Relaxed structures from a DFT study of Mg at the coincidence interface of Rh(111) with Ti-terminated TiN(111)

They can include metastable forms and reference structures, such as a clean host or a free molecule. Learned potentials proposed many of the starting structures, and made any amorphous part.

A slab (MgN39Rh95Ti52, net moment 8.5 μB), relaxed in r2SCAN with the first 42 atoms held:
187
Lattice="10.7495 0 0 -5.3747 9.3093 0 0 0 33.36" pbc="T T F"
N -0.822 3.368 12.535
N 2.042 4.051 12.544
N -2.903 5.515 12.544
N -0.008 6.21 12.513
N 2.861 6.926 12.535
N -2.062 8.337 12.535
N 0.837 9.066 12.544
N 9.095 0.505 12.559
N 1.25 1.18 12.559
N 4.157 1.887 12.59
N 7.029 2.67 12.59
N 4.915 4.766 12.59
N 5.756 7.637 12.559
Ti 10.742 0.004 13.714
Ti 2.906 0.68 13.732
Ti 5.868 1.401 13.734
Ti 8.7 2.19 13.732
Ti 0.792 2.842 13.739
Ti 3.639 3.526 13.734
Ti 6.594 4.394 13.734
Ti -1.244 5.057 13.727
Ti 1.609 5.716 13.727
Ti 4.495 6.453 13.732
Ti -3.324 7.202 13.739
Ti -0.388 7.858 13.727
Ti 2.509 8.586 13.739
Rh -0.04 1.537 15.825
Rh -0.008 6.21 15.833
Rh 4.056 8.519 15.825
Rh -4.039 8.576 15.825
Rh 8.003 1.464 15.874
Rh 2.625 1.646 15.874
Rh -1.332 3.81 15.857
Rh 1.386 3.95 15.861
Rh -2.662 6.133 15.861
Rh 5.472 6.212 15.874
Rh 2.733 6.264 15.857
Rh 1.253 8.548 15.861
Rh -1.425 8.557 15.857
Rh 5.28 1.582 15.988
Rh 6.731 3.795 15.988
Rh 4.089 3.945 15.988
Ti 10.741 0.005 6.501
Ti 2.886 0.721 6.504
Ti 5.779 1.437 6.508
Ti 8.673 2.152 6.504
Ti 0.819 2.868 6.503
Ti 3.713 3.585 6.508
Ti 6.606 4.3 6.508
Ti -1.249 5.016 6.503
Ti 1.647 5.734 6.503
Ti 4.54 6.449 6.504
Ti -3.317 7.165 6.503
Ti -0.423 7.883 6.503
Ti 2.472 8.599 6.503
N 4.541 0.244 7.633
N 7.434 0.962 7.633
N -0.42 1.676 7.63
N 2.475 2.39 7.633
N 5.367 3.107 7.636
N 8.26 3.824 7.634
N 0.407 4.538 7.63
N 3.3 5.255 7.633
N 6.191 5.971 7.633
N -1.663 6.688 7.63
N 1.233 7.406 7.63
N 4.125 8.121 7.63
N -3.729 8.835 7.63
Ti 9.088 0.484 8.842
Ti 1.235 1.196 8.842
Ti -0.837 3.347 8.843
Ti 2.059 4.058 8.843
Ti -2.905 5.497 8.843
Ti -0.008 6.21 8.838
Ti 2.886 6.925 8.843
Ti 5.778 7.642 8.842
Ti -2.073 8.36 8.843
Ti 0.823 9.077 8.843
Ti 4.13 1.913 8.851
Ti 7.02 2.633 8.851
Ti 4.952 4.776 8.851
N 10.742 0.004 10.096
N 2.889 0.716 10.098
N 5.783 1.44 10.106
N 8.677 2.158 10.098
N 0.825 2.866 10.093
N 3.715 3.581 10.106
N 6.603 4.301 10.106
N -1.249 5.017 10.089
N 1.647 5.733 10.089
N 4.534 6.449 10.098
N -3.321 7.162 10.093
N -0.421 7.882 10.089
N 2.472 8.604 10.093
Ti -0.411 1.68 11.343
Ti 4.117 8.126 11.343
Ti -3.729 8.825 11.343
Ti 4.551 0.238 11.361
Ti 7.446 0.971 11.36
Ti 2.477 2.375 11.359
Ti 5.367 3.107 11.387
Ti 8.26 3.836 11.36
Ti 0.413 4.54 11.352
Ti 3.289 5.249 11.361
Ti 6.177 5.977 11.36
Ti -1.665 6.681 11.352
Ti 1.229 7.411 11.352
Rh 1.327 0.798 18.111
Rh 9.391 0.767 18.112
Rh 0.009 3.124 18.119
Rh 2.679 3.156 18.147
Rh -1.328 5.419 18.138
Rh 6.752 5.413 18.146
Rh 1.339 5.463 18.137
Rh -2.689 7.74 18.116
Rh -0.032 7.749 18.137
Rh 2.659 7.768 18.116
Rh 5.385 7.763 18.12
Rh 3.979 0.772 18.157
Rh 6.677 0.757 18.152
Rh 5.369 3.115 18.193
Rh 8.084 3.078 18.154
Rh 4.038 5.475 18.152
Rh 2.672 0.005 20.31
Rh 5.349 0.004 20.33
Rh 8.045 0.011 20.307
Rh 10.743 0.004 20.313
Rh -1.338 2.322 20.322
Rh 1.34 2.334 20.32
Rh 4.016 2.336 20.337
Rh 6.711 2.323 20.338
Rh 8.066 4.645 20.334
Rh 0.004 4.657 20.324
Rh 2.688 4.678 20.333
Rh 5.376 4.656 20.331
Rh -1.359 6.979 20.325
Rh 1.334 6.997 20.324
Rh 4.029 7.004 20.324
Rh 6.709 6.984 20.322
Rh -0.003 1.539 22.534
Rh 2.678 1.554 22.528
Rh 5.368 1.555 22.532
Rh 8.062 1.554 22.528
Rh -1.344 3.882 22.527
Rh 1.34 3.884 22.526
Rh 4.026 3.887 22.532
Rh 6.716 3.884 22.532
Rh -2.705 6.219 22.532
Rh -0.005 6.212 22.522
Rh 2.696 6.225 22.533
Rh 5.37 6.208 22.522
Rh -4.031 8.543 22.518
Rh -1.353 8.537 22.524
Rh 1.338 8.539 22.522
Rh 4.018 8.548 22.519
Rh 1.345 0.793 24.721
Rh 4.025 0.782 24.701
Rh 6.71 0.782 24.699
Rh 9.392 0.795 24.72
Rh -0.005 3.108 24.71
Rh 2.678 3.11 24.705
Rh 5.368 3.106 24.702
Rh 8.059 3.11 24.705
Rh -1.35 5.435 24.708
Rh 1.337 5.439 24.708
Rh 4.017 5.424 24.717
Rh 6.718 5.423 24.718
Rh -2.683 7.763 24.717
Rh -0.009 7.761 24.703
Rh 2.665 7.767 24.716
Mg 5.367 7.764 24.728
Rh -0.004 0.012 26.869
Rh 5.371 0.005 26.854
Rh 8.067 0.002 26.858
Rh -1.349 2.335 26.867
Rh 1.344 2.334 26.867
Rh 4.028 2.331 26.856
Rh 6.714 2.332 26.856
Rh -0.002 4.661 26.862
Rh 2.685 4.658 26.864
Rh 5.37 4.67 26.857
Rh 8.059 4.657 26.864
Rh -4.029 6.983 26.869
Rh -1.345 6.988 26.863
Rh 1.337 6.991 26.863
Rh 4.021 6.984 26.867
Rh -2.699 9.308 26.857

A slab (MgN39Rh96Ti52, net moment 9.3 μB), relaxed in r2SCAN with the first 42 atoms held:
188
Lattice="10.7495 0 0 -5.3747 9.3093 0 0 0 33.36" pbc="T T F"
N -0.822 3.368 12.535
N 2.042 4.051 12.544
N -2.903 5.515 12.544
N -0.008 6.21 12.513
N 2.861 6.926 12.535
N -2.062 8.337 12.535
N 0.837 9.066 12.544
N 9.095 0.505 12.559
N 1.25 1.18 12.559
N 4.157 1.887 12.59
N 7.029 2.67 12.59
N 4.915 4.766 12.59
N 5.756 7.637 12.559
Ti 10.742 0.004 13.714
Ti 2.906 0.68 13.732
Ti 5.868 1.401 13.734
Ti 8.7 2.19 13.732
Ti 0.792 2.842 13.739
Ti 3.639 3.526 13.734
Ti 6.594 4.394 13.734
Ti -1.244 5.057 13.727
Ti 1.609 5.716 13.727
Ti 4.495 6.453 13.732
Ti -3.324 7.202 13.739
Ti -0.388 7.858 13.727
Ti 2.509 8.586 13.739
Rh -0.04 1.537 15.825
Rh -0.008 6.21 15.833
Rh 4.056 8.519 15.825
Rh -4.039 8.576 15.825
Rh 8.003 1.464 15.874
Rh 2.625 1.646 15.874
Rh -1.332 3.81 15.857
Rh 1.386 3.95 15.861
Rh -2.662 6.133 15.861
Rh 5.472 6.212 15.874
Rh 2.733 6.264 15.857
Rh 1.253 8.548 15.861
Rh -1.425 8.557 15.857
Rh 5.28 1.582 15.988
Rh 6.731 3.795 15.988
Rh 4.089 3.945 15.988
Mg 5.371 3.111 4.237
Ti 10.741 0.005 6.486
Ti 2.896 0.732 6.49
Ti 8.659 2.155 6.49
Ti 0.825 2.873 6.491
Ti -1.257 5.019 6.494
Ti 1.648 5.725 6.494
Ti 4.545 6.435 6.49
Ti -3.316 7.159 6.492
Ti -0.416 7.888 6.494
Ti 2.467 8.602 6.492
Ti 5.78 1.441 6.551
Ti 3.717 3.582 6.551
Ti 6.601 4.299 6.552
N 4.536 0.239 7.634
N 7.442 0.959 7.634
N -0.423 1.678 7.616
N 2.469 2.385 7.634
N 8.267 3.822 7.633
N 0.402 4.539 7.622
N 3.298 5.261 7.633
N 6.19 5.979 7.634
N -1.66 6.692 7.622
N 1.235 7.402 7.622
N 4.125 8.117 7.616
N -3.726 8.836 7.616
N 5.366 3.107 7.668
Ti 9.088 0.485 8.834
Ti 1.235 1.197 8.834
Ti -0.838 3.346 8.835
Ti 2.052 4.059 8.845
Ti -2.901 5.502 8.845
Ti -0.008 6.211 8.831
Ti 2.889 6.924 8.835
Ti 5.778 7.641 8.834
Ti -2.073 8.362 8.835
Ti 0.825 9.07 8.845
Ti 4.128 1.911 8.867
Ti 7.023 2.633 8.867
Ti 4.95 4.779 8.867
N 10.742 0.004 10.092
N 2.885 0.712 10.098
N 5.783 1.439 10.112
N 8.682 2.156 10.098
N 0.824 2.864 10.091
N 3.713 3.581 10.112
N 6.604 4.303 10.112
N -1.247 5.016 10.086
N 1.646 5.735 10.086
N 4.533 6.455 10.098
N -3.322 7.164 10.091
N -0.423 7.881 10.086
N 2.475 8.604 10.091
Ti -0.411 1.68 11.339
Ti 0.412 4.539 11.349
Ti -1.665 6.682 11.349
Ti 1.229 7.41 11.349
Ti 4.117 8.127 11.339
Ti -3.73 8.824 11.339
Ti 4.551 0.237 11.36
Ti 7.447 0.971 11.359
Ti 2.476 2.375 11.358
Ti 5.367 3.107 11.393
Ti 8.261 3.836 11.36
Ti 3.289 5.249 11.36
Ti 6.178 5.977 11.359
Rh 1.329 0.796 18.114
Rh 6.672 0.759 18.148
Rh 9.39 0.765 18.114
Rh 0.009 3.123 18.119
Rh 2.682 3.154 18.148
Rh -1.328 5.419 18.137
Rh 6.751 5.411 18.148
Rh 1.34 5.463 18.137
Rh -2.689 7.741 18.119
Rh -0.032 7.752 18.137
Rh 2.66 7.769 18.119
Rh 5.386 7.762 18.114
Rh 3.984 0.775 18.155
Rh 5.368 3.108 18.191
Rh 8.081 3.075 18.154
Rh 4.04 5.473 18.155
Rh 2.666 0 20.32
Rh 5.35 0.003 20.332
Rh 8.053 0.007 20.318
Rh 10.743 0.005 20.309
Rh -1.338 2.321 20.32
Rh 1.341 2.333 20.318
Rh 4.016 2.336 20.34
Rh 6.713 2.323 20.34
Rh 8.067 4.644 20.332
Rh 0.005 4.656 20.323
Rh 2.689 4.676 20.331
Rh 5.376 4.665 20.34
Rh -1.357 6.979 20.323
Rh 1.335 6.997 20.323
Rh 4.029 7.003 20.32
Rh 6.712 6.983 20.318
Rh -0.002 1.554 22.526
Rh 2.679 1.553 22.529
Rh 5.369 1.554 22.532
Rh 8.063 1.553 22.529
Rh -1.343 3.881 22.524
Rh 1.341 3.884 22.523
Rh 4.026 3.886 22.532
Rh 6.718 3.883 22.532
Rh -2.691 6.21 22.523
Rh -0.004 6.211 22.52
Rh 2.683 6.216 22.524
Rh 5.371 6.216 22.529
Rh -4.038 8.537 22.526
Rh -1.352 8.536 22.524
Rh 1.339 8.538 22.523
Rh 4.028 8.541 22.526
Rh 1.337 0.779 24.71
Rh 4.023 0.779 24.706
Rh 6.712 0.78 24.705
Rh 9.401 0.78 24.709
Rh -0.004 3.107 24.705
Rh 2.681 3.108 24.705
Rh 5.369 3.108 24.707
Rh 8.058 3.107 24.706
Rh -1.349 5.434 24.703
Rh 1.338 5.437 24.703
Rh 4.025 5.437 24.706
Rh 6.713 5.436 24.705
Rh -2.695 7.761 24.706
Rh -0.008 7.762 24.703
Rh 2.68 7.764 24.705
Rh 5.368 7.764 24.71
Rh -0.002 0.005 26.864
Rh 2.686 0.003 26.862
Rh 5.372 0.004 26.859
Rh 8.059 0.006 26.862
Rh -1.344 2.333 26.861
Rh 1.344 2.332 26.862
Rh 4.03 2.331 26.861
Rh 6.717 2.332 26.861
Rh -2.689 4.659 26.859
Rh -0.001 4.66 26.858
Rh 2.686 4.66 26.859
Rh 5.372 4.659 26.861
Rh -1.346 6.985 26.858
Rh 1.341 6.987 26.858
Rh 4.028 6.987 26.862
Rh 6.715 6.985 26.862

A slab (MgN39Rh96Ti52, net moment 9.3 μB), relaxed in r2SCAN with the first 42 atoms held:
188
Lattice="10.7495 0 0 -5.3747 9.3093 0 0 0 33.36" pbc="T T F"
N -0.822 3.368 12.535
N 2.042 4.051 12.544
N -2.903 5.515 12.544
N -0.008 6.21 12.513
N 2.861 6.926 12.535
N -2.062 8.337 12.535
N 0.837 9.066 12.544
N 9.095 0.505 12.559
N 1.25 1.18 12.559
N 4.157 1.887 12.59
N 7.029 2.67 12.59
N 4.915 4.766 12.59
N 5.756 7.637 12.559
Ti 10.742 0.004 13.714
Ti 2.906 0.68 13.732
Ti 5.868 1.401 13.734
Ti 8.7 2.19 13.732
Ti 0.792 2.842 13.739
Ti 3.639 3.526 13.734
Ti 6.594 4.394 13.734
Ti -1.244 5.057 13.727
Ti 1.609 5.716 13.727
Ti 4.495 6.453 13.732
Ti -3.324 7.202 13.739
Ti -0.388 7.858 13.727
Ti 2.509 8.586 13.739
Rh -0.04 1.537 15.825
Rh -0.008 6.21 15.833
Rh 4.056 8.519 15.825
Rh -4.039 8.576 15.825
Rh 8.003 1.464 15.874
Rh 2.625 1.646 15.874
Rh -1.332 3.81 15.857
Rh 1.386 3.95 15.861
Rh -2.662 6.133 15.861
Rh 5.472 6.212 15.874
Rh 2.733 6.264 15.857
Rh 1.253 8.548 15.861
Rh -1.425 8.557 15.857
Rh 5.28 1.582 15.988
Rh 6.731 3.795 15.988
Rh 4.089 3.945 15.988
Mg 7.421 0.962 4.233
Ti 10.727 0.008 6.486
Ti 2.892 0.726 6.493
Ti 8.669 2.151 6.546
Ti 0.81 2.871 6.494
Ti 3.715 3.575 6.498
Ti 6.611 4.287 6.494
Ti -1.248 5.009 6.493
Ti 1.653 5.739 6.494
Ti 4.533 6.451 6.492
Ti -3.317 7.165 6.489
Ti -0.412 7.894 6.489
Ti 2.474 8.603 6.545
Ti 5.783 1.435 6.551
N 4.534 0.239 7.635
N -0.413 1.675 7.629
N 2.47 2.39 7.625
N 5.365 3.114 7.636
N 8.259 3.831 7.635
N 0.409 4.542 7.622
N 3.302 5.25 7.625
N 6.191 5.967 7.619
N -1.66 6.689 7.616
N 1.229 7.401 7.63
N 4.133 8.118 7.631
N -3.732 8.837 7.616
N 7.434 0.962 7.664
Ti 1.233 1.195 8.834
Ti -0.832 3.352 8.845
Ti 2.059 4.058 8.835
Ti 4.954 4.776 8.844
Ti -2.906 5.496 8.835
Ti -0.008 6.213 8.831
Ti 2.888 6.918 8.845
Ti 5.778 7.642 8.834
Ti -2.072 8.361 8.835
Ti 9.092 0.485 8.857
Ti 4.124 1.915 8.854
Ti 7.018 2.636 8.866
Ti 0.822 9.074 8.858
N -0.002 0.003 10.095
N 2.888 0.714 10.095
N 5.781 1.441 10.112
N 8.678 2.159 10.104
N 0.827 2.865 10.09
N 3.715 3.583 10.103
N 6.602 4.307 10.106
N -1.25 5.019 10.086
N 1.645 5.731 10.086
N 4.536 6.449 10.095
N -3.321 7.162 10.089
N -0.426 7.879 10.088
N 2.473 8.603 10.099
Ti -0.411 1.68 11.342
Ti 0.413 4.54 11.349
Ti -1.666 6.681 11.348
Ti 4.117 8.126 11.342
Ti -3.728 8.825 11.339
Ti 4.551 0.238 11.36
Ti 7.446 0.971 11.366
Ti 2.476 2.375 11.357
Ti 5.366 3.108 11.386
Ti 8.26 3.836 11.359
Ti 3.29 5.248 11.357
Ti 6.177 5.977 11.356
Ti 1.228 7.41 11.351
Rh 1.329 0.796 18.114
Rh 6.672 0.759 18.148
Rh 9.39 0.765 18.114
Rh 0.009 3.123 18.118
Rh 2.682 3.154 18.148
Rh -1.328 5.418 18.137
Rh 6.751 5.411 18.148
Rh 1.34 5.463 18.137
Rh -2.689 7.741 18.119
Rh -0.032 7.752 18.137
Rh 2.66 7.769 18.119
Rh 5.386 7.762 18.114
Rh 3.984 0.775 18.155
Rh 5.368 3.108 18.191
Rh 8.081 3.075 18.154
Rh 4.04 5.473 18.155
Rh 2.666 0 20.32
Rh 5.35 0.003 20.332
Rh 8.053 0.007 20.318
Rh 10.743 0.005 20.309
Rh -1.338 2.321 20.32
Rh 1.341 2.333 20.318
Rh 4.016 2.336 20.34
Rh 6.713 2.323 20.34
Rh 8.067 4.644 20.332
Rh 0.005 4.656 20.323
Rh 2.689 4.676 20.331
Rh 5.376 4.664 20.34
Rh -1.357 6.979 20.323
Rh 1.335 6.997 20.323
Rh 4.029 7.002 20.32
Rh 6.712 6.983 20.318
Rh -0.002 1.554 22.526
Rh 2.679 1.553 22.529
Rh 5.369 1.554 22.532
Rh 8.063 1.553 22.529
Rh -1.343 3.881 22.524
Rh 1.341 3.884 22.523
Rh 4.026 3.886 22.532
Rh 6.717 3.883 22.532
Rh -2.691 6.21 22.523
Rh -0.004 6.211 22.52
Rh 2.683 6.216 22.524
Rh 5.371 6.216 22.529
Rh -4.038 8.537 22.526
Rh -1.352 8.536 22.524
Rh 1.339 8.538 22.523
Rh 4.028 8.541 22.526
Rh 1.337 0.779 24.71
Rh 4.023 0.779 24.706
Rh 6.712 0.78 24.705
Rh 9.401 0.78 24.709
Rh -0.004 3.107 24.705
Rh 2.681 3.108 24.705
Rh 5.369 3.108 24.707
Rh 8.058 3.106 24.706
Rh -1.349 5.433 24.703
Rh 1.338 5.436 24.703
Rh 4.025 5.437 24.706
Rh 6.713 5.436 24.705
Rh -2.695 7.761 24.705
Rh -0.008 7.762 24.703
Rh 2.681 7.764 24.705
Rh 5.368 7.763 24.71
Rh -0.002 0.005 26.864
Rh 2.686 0.003 26.862
Rh 5.372 0.004 26.859
Rh 8.059 0.006 26.862
Rh -1.344 2.333 26.861
Rh 1.344 2.331 26.862
Rh 4.03 2.33 26.861
Rh 6.717 2.332 26.861
Rh -2.689 4.659 26.859
Rh 0 4.659 26.858
Rh 2.685 4.66 26.859
Rh 5.372 4.659 26.861
Rh -1.346 6.985 26.858
Rh 1.341 6.987 26.858
Rh 4.028 6.987 26.862
Rh 6.715 6.985 26.861

A slab (MgN39Rh96Ti52, net moment 9.3 μB), relaxed in r2SCAN with the first 42 atoms held:
188
Lattice="10.7495 0 0 -5.3747 9.3093 0 0 0 33.36" pbc="T T F"
N -0.822 3.368 12.535
N 2.042 4.051 12.544
N -2.903 5.515 12.544
N -0.008 6.21 12.513
N 2.861 6.926 12.535
N -2.062 8.337 12.535
N 0.837 9.066 12.544
N 9.095 0.505 12.559
N 1.25 1.18 12.559
N 4.157 1.887 12.59
N 7.029 2.67 12.59
N 4.915 4.766 12.59
N 5.756 7.637 12.559
Ti 10.742 0.004 13.714
Ti 2.906 0.68 13.732
Ti 5.868 1.401 13.734
Ti 8.7 2.19 13.732
Ti 0.792 2.842 13.739
Ti 3.639 3.526 13.734
Ti 6.594 4.394 13.734
Ti -1.244 5.057 13.727
Ti 1.609 5.716 13.727
Ti 4.495 6.453 13.732
Ti -3.324 7.202 13.739
Ti -0.388 7.858 13.727
Ti 2.509 8.586 13.739
Rh -0.04 1.537 15.825
Rh -0.008 6.21 15.833
Rh 4.056 8.519 15.825
Rh -4.039 8.576 15.825
Rh 8.003 1.464 15.874
Rh 2.625 1.646 15.874
Rh -1.332 3.81 15.857
Rh 1.386 3.95 15.861
Rh -2.662 6.133 15.861
Rh 5.472 6.212 15.874
Rh 2.733 6.264 15.857
Rh 1.253 8.548 15.861
Rh -1.425 8.557 15.857
Rh 5.28 1.582 15.988
Rh 6.731 3.795 15.988
Rh 4.089 3.945 15.988
Mg -0.008 6.215 4.241
Ti 10.741 0.004 6.486
Ti 2.886 0.718 6.494
Ti 5.778 1.433 6.5
Ti 8.676 2.155 6.494
Ti 0.814 2.891 6.489
Ti 3.71 3.588 6.5
Ti 6.611 4.302 6.499
Ti -1.25 5.011 6.541
Ti 1.652 5.734 6.541
Ti 4.537 6.45 6.493
Ti -3.295 7.159 6.489
Ti -0.426 7.887 6.542
Ti 2.456 8.582 6.489
N 4.538 0.253 7.637
N 7.438 0.961 7.622
N -0.416 1.676 7.617
N 2.472 2.388 7.622
N 5.367 3.108 7.629
N 8.254 3.817 7.637
N 0.408 4.537 7.644
N 3.309 5.253 7.637
N 6.191 5.974 7.622
N -1.665 6.687 7.644
N 1.234 7.407 7.644
N 4.123 8.124 7.617
N -3.731 8.832 7.617
Ti 9.089 0.484 8.831
Ti 1.234 1.196 8.832
Ti 4.129 1.912 8.847
Ti 7.021 2.633 8.846
Ti -0.837 3.342 8.846
Ti 2.061 4.055 8.848
Ti 4.951 4.778 8.846
Ti -2.909 5.497 8.847
Ti 2.891 6.927 8.846
Ti 5.778 7.643 8.831
Ti -2.078 8.363 8.846
Ti 0.824 9.08 8.848
Ti -0.008 6.211 8.863
N 10.742 0.004 10.089
N 2.887 0.719 10.096
N 5.782 1.442 10.105
N 8.675 2.155 10.096
N 0.825 2.864 10.091
N 3.717 3.581 10.105
N 6.601 4.299 10.105
N -1.252 5.013 10.094
N 1.651 5.732 10.094
N 4.538 6.449 10.096
N -3.323 7.162 10.091
N -0.423 7.886 10.094
N 2.474 8.605 10.091
Ti -0.411 1.68 11.34
Ti 4.117 8.127 11.34
Ti -3.73 8.825 11.34
Ti 4.551 0.238 11.36
Ti 7.447 0.97 11.357
Ti 2.476 2.374 11.357
Ti 5.367 3.107 11.384
Ti 8.26 3.836 11.36
Ti 0.412 4.538 11.354
Ti 3.289 5.249 11.36
Ti 6.177 5.978 11.357
Ti -1.666 6.682 11.354
Ti 1.23 7.411 11.354
Rh 1.329 0.796 18.114
Rh 6.672 0.759 18.148
Rh 9.39 0.765 18.114
Rh 0.009 3.123 18.119
Rh 2.682 3.154 18.148
Rh -1.328 5.418 18.137
Rh 6.751 5.411 18.148
Rh 1.34 5.463 18.137
Rh -2.689 7.741 18.119
Rh -0.032 7.752 18.137
Rh 2.659 7.769 18.119
Rh 5.386 7.762 18.114
Rh 3.984 0.775 18.155
Rh 5.368 3.108 18.191
Rh 8.081 3.075 18.154
Rh 4.04 5.473 18.155
Rh 2.666 0 20.321
Rh 5.35 0.003 20.332
Rh 8.053 0.007 20.318
Rh 10.743 0.005 20.309
Rh -1.338 2.321 20.32
Rh 1.341 2.333 20.318
Rh 4.016 2.336 20.34
Rh 6.713 2.323 20.34
Rh 8.067 4.644 20.332
Rh 0.004 4.656 20.323
Rh 2.689 4.676 20.331
Rh 5.376 4.665 20.34
Rh -1.357 6.979 20.323
Rh 1.335 6.997 20.323
Rh 4.028 7.002 20.32
Rh 6.712 6.983 20.318
Rh -0.002 1.554 22.526
Rh 2.679 1.553 22.529
Rh 5.369 1.554 22.532
Rh 8.063 1.553 22.529
Rh -1.343 3.881 22.524
Rh 1.34 3.884 22.523
Rh 4.026 3.886 22.532
Rh 6.717 3.883 22.532
Rh -2.691 6.21 22.523
Rh -0.004 6.211 22.52
Rh 2.683 6.216 22.524
Rh 5.371 6.216 22.529
Rh -4.038 8.537 22.526
Rh -1.352 8.536 22.524
Rh 1.339 8.538 22.523
Rh 4.028 8.541 22.526
Rh 1.336 0.779 24.71
Rh 4.023 0.78 24.706
Rh 6.712 0.78 24.705
Rh 9.401 0.78 24.71
Rh -0.004 3.107 24.705
Rh 2.68 3.108 24.705
Rh 5.369 3.108 24.707
Rh 8.058 3.107 24.706
Rh -1.349 5.434 24.703
Rh 1.338 5.437 24.703
Rh 4.025 5.437 24.706
Rh 6.712 5.436 24.705
Rh -2.696 7.761 24.706
Rh -0.008 7.762 24.703
Rh 2.68 7.765 24.705
Rh 5.368 7.764 24.71
Rh -0.002 0.005 26.864
Rh 2.686 0.003 26.862
Rh 5.372 0.004 26.859
Rh 8.059 0.006 26.862
Rh -1.344 2.333 26.861
Rh 1.344 2.332 26.862
Rh 4.03 2.331 26.861
Rh 6.717 2.333 26.861
Rh -2.689 4.659 26.859
Rh -0.001 4.66 26.858
Rh 2.685 4.66 26.859
Rh 5.372 4.659 26.861
Rh -1.346 6.985 26.858
Rh 1.341 6.987 26.858
Rh 4.028 6.987 26.862
Rh 6.715 6.985 26.862
